Relaxed crystal structures

RuW7S16 (Amm2), relaxed in HSE06+D3:
{"group": "Amm2", "cell": {"a": 11.904, "b": 6.191, "c": 10.954}, "sites": [["Ru", "2a", 0, 0, 0], ["W", "2a", 0, 0, 0.4687], ["W", "2b", 0.5, 0, 0.1431], ["W", "2b", 0.5, 0, 0.6425], ["W", "4d", 0, 0.249, 0.7185], ["W", "4e", 0.5, 0.2498, 0.893], ["S", "4c", 0.1302, 0, 0.6317], ["S", "4c", 0.1366, 0, 0.1499], ["S", "4c", 0.3688, 0, 0.4762], ["S", "4c", 0.3692, 0, 0.9771], ["S", "8f", 0.1246, 0.2311, 0.8915], ["S", "8f", 0.3692, 0.2494, 0.727]]}

MnW7S16 (P-6m2), relaxed in HSE06+D3:
{"group": "P-6m2", "cell": {"a": 6.257, "c": 11.936}, "sites": [["Mn", "1a", 0, 0, 0], ["W", "1d", "1/3", "2/3", 0.5], ["W", "3j", 0.5022, 0.4978, 0], ["W", "3k", 0.8333, 0.1667, 0.5], ["S", "2g", 0, 0, 0.3695], ["S", "2h", "1/3", "2/3", 0.1288], ["S", "6n", 0.5, 0.5, 0.3694], ["S", "6n", 0.8324, 0.1676, 0.1305]]}

RhW7S16 (P1), relaxed in HSE06+D3:
{"group": "P1", "cell": {"a": 6.258, "b": 6.326, "c": 11.914, "alpha": 90.74, "beta": 89.36, "gamma": 120.26}, "sites": [["Rh", "1a", 0.3464, 0.1165, 0.2698], ["W", "1a", 0.1667, 0.8328, 0.75], ["W", "1a", 0.3285, 0.6648, 0.2469], ["W", "1a", 0.1663, 0.3328, 0.7504], ["W", "1a", 0.8414, 0.1803, 0.2466], ["W", "1a", 0.6667, 0.8333, 0.7501], ["W", "1a", 0.8434, 0.6762, 0.2507], ["W", "1a", 0.6663, 0.3325, 0.75], ["S", "1a", 0.3336, 0.1633, 0.6195], ["S", "1a", 0.1546, 0.8021, 0.3899], ["S", "1a", 0.1678, 0.8379, 0.1228], ["S", "1a", 0.3307, 0.1678, 0.8805], ["S", "1a", 0.3342, 0.6627, 0.6198], ["S", "1a", 0.1801, 0.3272, 0.3702], ["S", "1a", 0.1463, 0.3579, 0.1056], ["S", "1a", 0.3316, 0.669, 0.8804], ["S", "1a", 0.8346, 0.1638, 0.6195], ["S", "1a", 0.6691, 0.844, 0.3772], ["S", "1a", 0.6713, 0.8416, 0.12], ["S", "1a", 0.8299, 0.1678, 0.8806], ["S", "1a", 0.8335, 0.6633, 0.6201], ["S", "1a", 0.6793, 0.3413, 0.3831], ["S", "1a", 0.6496, 0.3372, 0.1284], ["S", "1a", 0.8311, 0.6677, 0.8808]]}

RuW7S16 (Cm), no spin, relaxed in HSE06+D3:
{"group": "Cm", "cell": {"a": 10.82, "b": 6.236, "c": 11.961, "beta": 90.52}, "sites": [["Ru", "2a", 0, 0, 0], ["W", "2a", 0.1795, 0, 0.4824], ["W", "2a", 0.511, 0, 0.9818], ["W", "2a", 0.6793, 0, 0.4818], ["W", "4b", 0.2622, 0.2436, 0.9806], ["W", "4b", 0.4293, 0.2502, 0.4821], ["S", "2a", 0.0116, 0, 0.3515], ["S", "2a", 0.0141, 0, 0.6127], ["S", "2a", 0.1738, 0, 0.1098], ["S", "2a", 0.2078, 0, 0.8338], ["S", "2a", 0.5113, 0, 0.3517], ["S", "2a", 0.5138, 0, 0.6129], ["S", "2a", 0.6781, 0, 0.8521], ["S", "2a", 0.6798, 0, 0.1107], ["S", "4b", 0.2613, 0.2497, 0.3515], ["S", "4b", 0.2641, 0.2511, 0.6125], ["S", "4b", 0.425, 0.2417, 0.1159], ["S", "4b", 0.4337, 0.2591, 0.8585]]}

RhW7S16 (Amm2), relaxed in rev-vdW-DF2:
{"group": "Amm2", "cell": {"a": 12.388, "b": 6.296, "c": 11.147}, "sites": [["Rh", "2a", 0, 0, 0], ["W", "2a", 0, 0, 0.4632], ["W", "2b", 0.5, 0, 0.1384], ["W", "2b", 0.5, 0, 0.6378], ["W", "4d", 0, 0.249, 0.215], ["W", "4e", 0.5, 0.25, 0.3882], ["S", "4c", 0.1257, 0, 0.6274], ["S", "4c", 0.1332, 0, 0.1485], ["S", "4c", 0.3729, 0, 0.4718], ["S", "4c", 0.3732, 0, 0.9723], ["S", "8f", 0.1236, 0.24, 0.8848], ["S", "8f", 0.3731, 0.2496, 0.7222]]}

RuW7S16 (Amm2), relaxed in rev-vdW-DF2:
{"group": "Amm2", "cell": {"a": 12.383, "b": 6.299, "c": 11.115}, "sites": [["Ru", "2a", 0, 0, 0], ["W", "2a", 0, 0, 0.4701], ["W", "2b", 0.5, 0, 0.1435], ["W", "2b", 0.5, 0, 0.6431], ["W", "4d", 0, 0.2491, 0.2183], ["W", "4e", 0.5, 0.2499, 0.8934], ["S", "4c", 0.1264, 0, 0.633], ["S", "4c", 0.1335, 0, 0.1496], ["S", "4c", 0.3727, 0, 0.4769], ["S", "4c", 0.373, 0, 0.9774], ["S", "8f", 0.1211, 0.2331, 0.8915], ["S", "8f", 0.373, 0.2497, 0.7274]]}

RhW7S16 (Amm2), no spin, relaxed in HSE06+D3:
{"group": "Amm2", "cell": {"a": 11.912, "b": 6.185, "c": 10.989}, "sites": [["Rh", "2a", 0, 0, 0.002], ["W", "2a", 0, 0, 0.4621], ["W", "2b", 0.5, 0, 0.1384], ["W", "2b", 0.5, 0, 0.6377], ["W", "4d", 0, 0.2512, 0.216], ["W", "4e", 0.5, 0.25, 0.3882], ["S", "4c", 0.1294, 0, 0.6266], ["S", "4c", 0.1356, 0, 0.1479], ["S", "4c", 0.3691, 0, 0.4717], ["S", "4c", 0.3694, 0, 0.9725], ["S", "8f", 0.1276, 0.239, 0.8853], ["S", "8f", 0.3693, 0.2495, 0.7223]]}

GeW7S16 (P-6m2), relaxed in HSE06+D3:
{"group": "P-6m2", "cell": {"a": 6.347, "c": 11.803}, "sites": [["Ge", "1a", 0, 0, 0], ["W", "1d", "1/3", "2/3", 0.5], ["W", "3j", 0.5014, 0.4986, 0], ["W", "3k", 0.8334, 0.1666, 0.5], ["S", "2g", 0, 0, 0.3694], ["S", "2h", "1/3", "2/3", 0.129], ["S", "6n", 0.5001, 0.4999, 0.3693], ["S", "6n", 0.8311, 0.1689, 0.1291]]}

TiW7S16 (P-6m2), relaxed in HSE06+D3:
{"group": "P-6m2", "cell": {"a": 6.283, "c": 11.796}, "sites": [["Ti", "1a", 0, 0, 0], ["W", "1d", "1/3", "2/3", 0.5], ["W", "3j", 0.4989, 0.5011, 0], ["W", "3k", 0.8334, 0.1666, 0.5], ["S", "2g", 0, 0, 0.3684], ["S", "2h", "1/3", "2/3", 0.1323], ["S", "6n", 0.5002, 0.4998, 0.3684], ["S", "6n", 0.8334, 0.1666, 0.1297]]}

VW7S16 (P-6m2), relaxed in HSE06+D3:
{"group": "P-6m2", "cell": {"a": 6.243, "c": 11.784}, "sites": [["V", "1a", 0, 0, 0], ["W", "1d", "1/3", "2/3", 0.5], ["W", "3j", 0.5, 0.5, 0], ["W", "3k", 0.8333, 0.1667, 0.5], ["S", "2g", 0, 0, 0.3678], ["S", "2h", "1/3", "2/3", 0.1317], ["S", "6n", 0.5001, 0.4999, 0.3677], ["S", "6n", 0.837, 0.163, 0.1288]]}

CrW7S16 (P-6m2), relaxed in HSE06+D3:
{"group": "P-6m2", "cell": {"a": 6.226, "c": 11.91}, "sites": [["Cr", "1a", 0, 0, 0], ["W", "1d", "1/3", "2/3", 0.5], ["W", "3j", 0.5005, 0.4995, 0], ["W", "3k", 0.8334, 0.1666, 0.5], ["S", "2g", 0, 0, 0.3688], ["S", "2h", "1/3", "2/3", 0.1309], ["S", "6n", 0.5001, 0.4999, 0.3686], ["S", "6n", 0.8379, 0.1621, 0.1279]]}

W7MoS16 (P-6m2), relaxed in HSE06+D3:
{"group": "P-6m2", "cell": {"a": 6.238, "c": 11.921}, "sites": [["W", "1a", 0, 0, 0], ["W", "3j", 0.5, 0.5, 0], ["W", "3k", 0.8328, 0.1672, 0.5], ["Mo", "1d", "1/3", "2/3", 0.5], ["S", "2g", 0, 0, 0.3693], ["S", "2h", "1/3", "2/3", 0.131], ["S", "6n", 0.4999, 0.5001, 0.3693], ["S", "6n", 0.8333, 0.1667, 0.131]]}
